Relaxed crystal structures

LuRhPb (P-62m), relaxed in r2SCAN:
{"group": "P-62m", "cell": {"a": 7.701, "c": 3.662}, "sites": [["Lu", "3f", 0.6009, 0, 0], ["Pb", "3g", 0.2711, 0, 0.5], ["Rh", "1a", 0, 0, 0], ["Rh", "2d", "1/3", "2/3", 0.5]]}

LuNiPb (Pnma), relaxed in r2SCAN:
{"group": "Pnma", "cell": {"a": 6.989, "b": 4.502, "c": 7.655}, "sites": [["Lu", "4c", 1.0116, 0.25, 0.7041], ["Ni", "4c", 0.2902, 0.25, 0.4206], ["Pb", "4c", 0.1932, 0.25, 0.0892]]}

LuNiPb (P-62m), relaxed in r2SCAN:
{"group": "P-62m", "cell": {"a": 7.448, "c": 3.704}, "sites": [["Lu", "3f", 0.6017, 0, 0], ["Pb", "3g", 0.2689, 0, 0.5], ["Ni", "1a", 0, 0, 0], ["Ni", "2d", "1/3", "2/3", 0.5]]}

LuY2Ni3Pb3 (Amm2), relaxed in r2SCAN:
{"group": "Amm2", "cell": {"a": 3.833, "b": 12.867, "c": 7.467}, "sites": [["Lu", "2a", 0, 0, 0.6], ["Y", "4d", 0, 0.2991, 0.7015], ["Pb", "2b", 0.5, 0, 0.2671], ["Pb", "4e", 0.5, 0.1319, 0.8674], ["Ni", "2a", 0, 0, -0.0025], ["Ni", "4e", 0.5, 0.336, 0.0022]]}

LuSc2Ni3Pb3 (Amm2), relaxed in r2SCAN:
{"group": "Amm2", "cell": {"a": 3.615, "b": 12.736, "c": 7.396}, "sites": [["Lu", "2a", 0, 0, 0.604], ["Sc", "4d", 0, 0.3028, 0.696], ["Pb", "2b", 0.5, 0, 0.2685], ["Pb", "4e", 0.5, 0.1385, 0.8659], ["Ni", "2a", 0, 0, 0.001], ["Ni", "4e", 0.5, 0.3326, 0.0006]]}

LuRh3Pb2 (P-3m1), relaxed in r2SCAN:
{"group": "P-3m1", "cell": {"a": 4.702, "c": 5.763}, "sites": [["Lu", "1a", 0, 0, 0], ["Pb", "2d", "1/3", "2/3", 0.2898], ["Rh", "1b", 0, 0, 0.5], ["Rh", "2d", "1/3", "2/3", 0.7642]]}

Lu5Pb3 (P63/mcm), relaxed in r2SCAN:
{"group": "P6_3/mcm", "cell": {"a": 8.805, "c": 6.44}, "sites": [["Lu", "4d", "1/3", "2/3", 0], ["Lu", "6g", 0.236, 0, 0.25], ["Pb", "6g", 0.6061, 0, 0.25]]}

Zr5Pb3Bi (P63/mcm), no spin, relaxed in r2SCAN:
{"group": "P6_3/mcm", "cell": {"a": 8.954, "c": 6.101}, "sites": [["Zr", "4d", "1/3", "2/3", 0], ["Zr", "6g", 0.284, 0, 0.25], ["Pb", "6g", 0.6144, 0, 0.25], ["Bi", "2b", 0, 0, 0]]}

LuPtPb (P-62m), relaxed in r2SCAN:
{"group": "P-62m", "cell": {"a": 7.629, "c": 3.895}, "sites": [["Lu", "3f", 0.6003, 0, 0], ["Pb", "3g", 0.2669, 0, 0.5], ["Pt", "1a", 0, 0, 0], ["Pt", "2d", "1/3", "2/3", 0.5]]}

Gd2LuNi3Pb3 (Amm2), relaxed in r2SCAN:
{"group": "Amm2", "cell": {"a": 3.909, "b": 12.832, "c": 7.437}, "sites": [["Lu", "2a", 0, 0, 0.6], ["Gd", "4d", 0, 0.2976, 0.7052], ["Pb", "2b", 0.5, 0, 0.2673], ["Pb", "4e", 0.5, 0.1301, 0.8698], ["Ni", "2a", 0, 0, -0.0014], ["Ni", "4e", 0.5, 0.3363, 0.0037]]}

LuY2Rh3Pb3 (Amm2), relaxed in r2SCAN:
{"group": "Amm2", "cell": {"a": 3.744, "b": 13.351, "c": 7.741}, "sites": [["Lu", "2a", 0, 0, 0.6], ["Y", "4d", 0, 0.299, 0.7015], ["Pb", "2b", 0.5, 0, 0.2696], ["Pb", "4e", 0.5, 0.1339, 0.8661], ["Rh", "2a", 0, 0, -0.002], ["Rh", "4e", 0.5, 0.3362, 0.0022]]}
